Relaxed structures: P-3m1 CaMg2Sb2(10-11) on C2/c Ta2O5(100)

2 cells of CaMg2Sb2(10-11) on 3 of Ta2O5(100), with [1-210] along [010]; the film is strained by +4.0% and −3.3% in the plane and −0.2% along its normal. The learned potential PET-MAD placed the film on the substrate, for up to three pairs of terminations. DFT then relaxed up to 6 Å on each side of the interface, with the rest of the substrate held and the rest of the film rigid, and the same atoms of each slab alone.

The interface (14 Ca, 28 Mg, 90 O, 28 Sb and 36 Ta atoms), relaxed in r2SCAN+rVV10:
196
Lattice="4.8378 0 0 0 16.5326 0 0 0 56" pbc="T T F"
O 4.69 2.388 7.035
O 0.137 5.141 7.037
O 4.69 7.898 7.035
O 0.137 10.652 7.037
O 4.69 13.409 7.035
O 0.137 16.163 7.037
Ta 3.755 0.892 7.843
O 2.269 2.119 7.85
Ta 1.074 3.646 7.844
O 2.556 4.876 7.849
Ta 3.755 6.403 7.843
O 2.269 7.63 7.85
Ta 1.074 9.157 7.844
O 2.556 10.387 7.849
Ta 3.755 11.914 7.843
O 2.269 13.141 7.85
Ta 1.074 14.668 7.844
O 2.556 15.898 7.849
O 4.342 0.986 9.638
O 0.492 3.737 9.64
O 4.342 6.497 9.638
O 0.492 9.248 9.64
O 4.342 12.008 9.638
O 0.492 14.759 9.64
O 2.139 0.108 10.978
O 2.699 2.864 10.977
O 2.139 5.619 10.978
O 2.699 8.375 10.977
O 2.139 11.13 10.978
O 2.699 13.886 10.977
Ta 3.644 1.339 11.372
Ta 1.195 4.095 11.372
Ta 3.644 6.85 11.372
Ta 1.195 9.606 11.372
Ta 3.644 12.361 11.372
Ta 1.195 15.117 11.372
O 0.348 2.291 12.186
O 4.49 5.046 12.186
O 0.348 7.802 12.186
O 4.49 10.557 12.186
O 0.348 13.312 12.186
O 4.49 16.068 12.186
O 2.767 1.221 13.29
O 2.071 3.976 13.29
O 2.767 6.731 13.29
O 2.071 9.487 13.29
O 2.767 12.242 13.29
O 2.071 14.998 13.29
Ta 1.231 2.188 14.107
Ta 3.607 4.943 14.107
Ta 1.231 7.699 14.107
Ta 3.607 10.454 14.107
Ta 1.231 13.21 14.107
Ta 3.607 15.965 14.107
O 0.273 0.659 14.493
O 4.565 3.414 14.493
O 0.273 6.17 14.493
O 4.565 8.925 14.493
O 0.273 11.681 14.493
O 4.565 14.436 14.493
O 1.959 2.548 15.838
O 2.879 5.304 15.838
O 1.959 8.059 15.838
O 2.879 10.815 15.838
O 1.959 13.57 15.838
O 2.879 16.325 15.838
O 4.565 1.682 17.183
O 0.273 4.437 17.183
O 4.565 7.193 17.183
O 0.273 9.948 17.183
O 4.565 12.704 17.183
O 0.273 15.459 17.183
Ta 3.607 0.153 17.569
Ta 1.231 2.908 17.569
Ta 3.607 5.664 17.569
Ta 1.231 8.419 17.569
Ta 3.607 11.175 17.569
Ta 1.231 13.93 17.569
O 2.071 1.12 18.386
O 2.767 3.876 18.386
O 2.071 6.631 18.386
O 2.767 9.387 18.386
O 2.071 12.142 18.386
O 2.767 14.897 18.386
O 4.498 0.07 19.494
O 0.347 2.8 19.519
O 4.477 5.561 19.486
O 0.34 8.336 19.494
O 4.491 11.067 19.519
O 0.361 13.827 19.486
Ta 1.208 6.523 20.228
Ta 3.63 14.79 20.228
Ta 3.638 3.758 20.306
Ta 1.2 12.024 20.306
Ta 1.16 1.028 20.409
Ta 3.678 9.295 20.409
O 2.685 2.232 20.712
O 2.116 4.994 20.686
O 2.688 7.766 20.715
O 2.153 10.498 20.712
O 2.722 13.26 20.685
O 2.15 16.033 20.715
O 0.397 6.966 21.919
O 4.442 15.232 21.919
O 4.302 4.077 22.043
O 0.537 12.344 22.044
O 0.544 1.365 22.187
O 4.295 9.631 22.187
O 2.798 5.997 23.356
O 2.042 14.262 23.356
Ta 1.2 6.991 23.584
Ta 3.639 15.257 23.584
O 2.525 0.328 23.775
Ta 3.63 4.317 23.822
O 2.315 8.595 23.775
Ta 1.21 12.582 23.822
O 2.15 3.161 23.97
O 2.69 11.427 23.971
Ta 1.03 1.414 24.087
Ta 3.81 9.68 24.087
O 0.469 5.406 24.347
O 4.371 13.672 24.347
O 4.619 2.843 24.639
O 0.222 11.109 24.639
O 0.03 8.156 24.689
O 4.809 16.423 24.689
Mg 1.06 4.053 25.78
Mg 3.78 12.318 25.779
Sb 3.274 5.509 26.711
Sb 1.568 13.776 26.711
Ca 0.798 7.739 26.985
Ca 4.043 16.006 26.985
Sb 1.46 1.593 27.222
Sb 3.381 9.859 27.223
Mg 3.766 2.987 28.021
Mg 1.075 11.254 28.021
Mg 3.505 5.897 29.507
Mg 1.336 14.164 29.506
Sb 1.105 7.298 30.191
Sb 3.736 15.565 30.191
Ca 1.292 1.21 30.475
Ca 3.55 9.477 30.475
Sb 3.655 3.377 30.848
Sb 1.186 11.643 30.848
Mg 1.211 4.765 31.557
Mg 3.63 13.032 31.557
Mg 1.213 7.73 33.001
Mg 3.632 15.996 33.001
Sb 1.211 0.859 33.73
Sb 3.63 9.125 33.73
Ca 3.63 3.031 34.051
Ca 1.211 11.297 34.051
Sb 1.212 5.207 34.374
Sb 3.631 13.474 34.374
Mg 3.63 6.602 35.104
Mg 1.211 14.868 35.104
Mg 1.213 1.3 36.548
Mg 3.632 9.567 36.548
Sb 3.63 2.695 37.277
Sb 1.211 10.961 37.277
Ca 1.211 4.867 37.598
Ca 3.63 13.134 37.598
Sb 3.631 7.044 37.921
Sb 1.212 15.31 37.921
Mg 3.63 0.172 38.651
Mg 1.211 8.438 38.651
Mg 3.632 3.137 40.094
Mg 1.213 11.403 40.094
Sb 1.211 4.532 40.824
Sb 3.63 12.798 40.824
Ca 3.63 6.704 41.145
Ca 1.211 14.97 41.145
Sb 3.631 0.614 41.468
Sb 1.212 8.88 41.468
Mg 1.211 2.009 42.197
Mg 3.63 10.275 42.197
Mg 1.213 4.973 43.641
Mg 3.632 13.24 43.641
Sb 3.63 6.368 44.37
Sb 1.211 14.634 44.37
Ca 3.632 0.251 44.72
Ca 1.213 8.517 44.72
Sb 1.212 2.455 45.008
Sb 3.631 10.722 45.008
Mg 3.633 3.862 45.766
Mg 1.214 12.129 45.766
Mg 3.637 6.852 47.168
Mg 1.218 15.118 47.168
Sb 1.215 8.214 47.982
Sb 3.634 16.481 47.982
Ca 1.217 2.06 48.128
Ca 3.635 10.326 48.128
Sb 3.638 4.248 48.616
Sb 1.219 12.514 48.616
Mg 1.218 5.64 48.925
Mg 3.637 13.906 48.925

The strained slab of P-3m1 CaMg2Sb2(10-11) alone (14 Ca, 28 Mg and 28 Sb atoms), relaxed in r2SCAN+rVV10:
70
Lattice="4.8378 0 0 0 16.5326 0 0 0 35.84" pbc="T T F"
Mg 1.21 4.197 6.595
Mg 3.63 12.463 6.595
Sb 3.629 5.592 6.894
Sb 1.211 13.858 6.894
Ca 1.21 7.769 7.401
Ca 3.629 16.035 7.401
Sb 1.211 1.616 7.529
Sb 3.63 9.883 7.53
Mg 3.63 2.978 8.356
Mg 1.211 11.244 8.357
Mg 3.63 5.972 9.752
Mg 1.212 14.239 9.752
Sb 1.212 7.364 10.507
Sb 3.631 15.63 10.507
Ca 1.212 1.302 10.8
Ca 3.631 9.568 10.8
Sb 3.63 3.469 11.159
Sb 1.212 11.735 11.159
Mg 1.211 4.841 11.867
Mg 3.63 13.107 11.867
Mg 1.214 7.806 13.311
Mg 3.633 16.072 13.311
Sb 1.211 0.934 14.04
Sb 3.63 9.2 14.04
Ca 3.631 3.107 14.361
Ca 1.212 11.373 14.361
Sb 1.213 5.283 14.685
Sb 3.632 13.549 14.685
Mg 3.63 6.678 15.414
Mg 1.211 14.944 15.414
Mg 1.214 1.376 16.858
Mg 3.633 9.642 16.858
Sb 3.63 2.771 17.587
Sb 1.211 11.037 17.587
Ca 1.212 4.943 17.908
Ca 3.631 13.209 17.908
Sb 3.632 7.119 18.232
Sb 1.213 15.386 18.232
Mg 3.63 0.248 18.961
Mg 1.211 8.514 18.961
Mg 3.633 3.212 20.405
Mg 1.214 11.479 20.405
Sb 1.211 4.607 21.134
Sb 3.63 12.873 21.134
Ca 3.631 6.779 21.455
Ca 1.212 15.046 21.455
Sb 3.632 0.689 21.779
Sb 1.213 8.956 21.779
Mg 1.211 2.084 22.508
Mg 3.63 10.351 22.508
Mg 1.214 5.049 23.952
Mg 3.633 13.315 23.952
Sb 3.63 6.444 24.681
Sb 1.211 14.71 24.681
Ca 3.633 0.326 25.031
Ca 1.214 8.592 25.031
Sb 1.213 2.531 25.318
Sb 3.632 10.797 25.318
Mg 3.633 3.938 26.076
Mg 1.215 12.204 26.076
Mg 3.638 6.927 27.479
Mg 1.219 15.193 27.479
Sb 3.635 0.024 28.293
Sb 1.216 8.29 28.293
Ca 1.217 2.136 28.438
Ca 3.636 10.402 28.438
Sb 3.638 4.324 28.927
Sb 1.22 12.59 28.927
Mg 1.219 5.715 29.236
Mg 3.638 13.982 29.236
